Relaxed surfaces of Ti4CrO11 (P21/m)

Miller indices refer to the conventional cell with roughly a = 25.8 Å, b = 3.7 Å, c = 3.8 Å, beta = 93.8°. A slab's termination, or an adsorbate's site, needn't be the most stable one. Unless it was free, the lattice is the bulk crystal's, which may come from another functional.

A (100) slab (2 Cr, 22 O and 8 Ti atoms), relaxed in r2SCAN+rVV10:
32
Lattice="3.6902 0 0 0 3.8261 0 0 0 39.41" pbc="T T F"
O 2.768 2.154 7.345
Cr 2.768 1.851 8.873
O 2.768 0.285 9.006
O 0.923 2.184 9.293
O 2.768 2.303 10.863
Ti 0.923 2.367 11.325
O 0.923 0.411 11.708
O 0.923 2.327 13.275
Ti 0.923 0.419 13.657
O 2.768 0.414 14.107
O 0.923 0.411 15.685
Ti 2.768 0.411 16.134
O 2.768 2.325 16.514
O 2.768 0.412 18.087
Ti 2.768 2.324 18.467
O 0.923 2.325 18.916
O 2.768 2.325 20.494
Ti 0.923 2.325 20.943
O 0.923 0.412 21.323
O 0.923 2.325 22.896
Ti 0.923 0.413 23.276
O 2.768 0.412 23.725
O 0.923 0.409 25.303
Ti 2.768 0.405 25.753
O 2.768 2.322 26.135
O 2.768 0.413 27.702
Ti 2.768 2.283 28.085
O 0.923 2.346 28.547
O 2.768 2.465 30.117
O 0.923 0.539 30.404
Cr 0.923 2.799 30.537
O 0.923 2.496 32.065

A (100) slab (4 Cr, 44 O and 16 Ti atoms), relaxed in r2SCAN+rVV10 with the first 34 atoms held:
64
Lattice="3.6902 0 0 0 3.8261 0 0 0 64.8852" pbc="T T F"
O 0.923 2.325 18.915
O 2.768 2.325 20.495
Ti 0.923 2.325 20.943
O 0.923 0.412 21.322
O 0.923 2.325 22.896
Ti 0.923 0.413 23.275
O 2.768 0.412 23.723
O 0.923 0.408 25.303
Ti 2.768 0.403 25.751
O 2.768 2.321 26.133
O 2.768 0.411 27.701
Ti 2.768 2.281 28.083
O 0.923 2.346 28.543
O 2.768 2.466 30.111
O 0.923 0.539 30.4
Cr 0.923 2.801 30.527
O 0.923 2.5 32.06
O 2.768 0.648 32.825
Cr 2.768 0.347 34.358
O 2.768 2.609 34.486
O 0.923 0.683 34.774
O 2.768 0.803 36.342
Ti 0.923 0.868 36.802
O 0.923 2.737 37.184
O 0.923 0.828 38.753
Ti 0.923 2.745 39.134
O 2.768 2.74 39.583
O 0.923 2.737 41.162
Ti 2.768 2.736 41.61
O 2.768 0.824 41.99
O 2.768 2.737 43.563
Ti 2.768 0.824 43.942
O 0.923 0.824 44.391
O 2.768 0.824 45.97
O 2.768 2.154 7.345
Cr 2.768 1.851 8.873
O 2.768 0.285 9.006
O 0.923 2.184 9.293
O 2.768 2.303 10.863
Ti 0.923 2.367 11.325
O 0.923 0.411 11.708
O 0.923 2.327 13.275
Ti 0.923 0.419 13.657
O 2.768 0.414 14.107
O 0.923 0.411 15.685
Ti 2.768 0.411 16.134
O 2.768 2.325 16.514
O 2.768 0.412 18.087
Ti 2.768 2.324 18.467
Ti 0.923 0.824 46.418
O 0.923 2.737 46.798
O 0.923 0.824 48.371
Ti 0.923 2.738 48.751
O 2.768 2.737 49.2
O 0.923 2.734 50.778
Ti 2.768 2.73 51.228
O 2.768 0.821 51.61
O 2.768 2.738 53.177
Ti 2.768 0.781 53.56
O 0.923 0.845 54.022
O 2.768 0.964 55.592
O 0.923 2.863 55.879
Cr 0.923 1.297 56.013
O 0.923 0.995 57.54
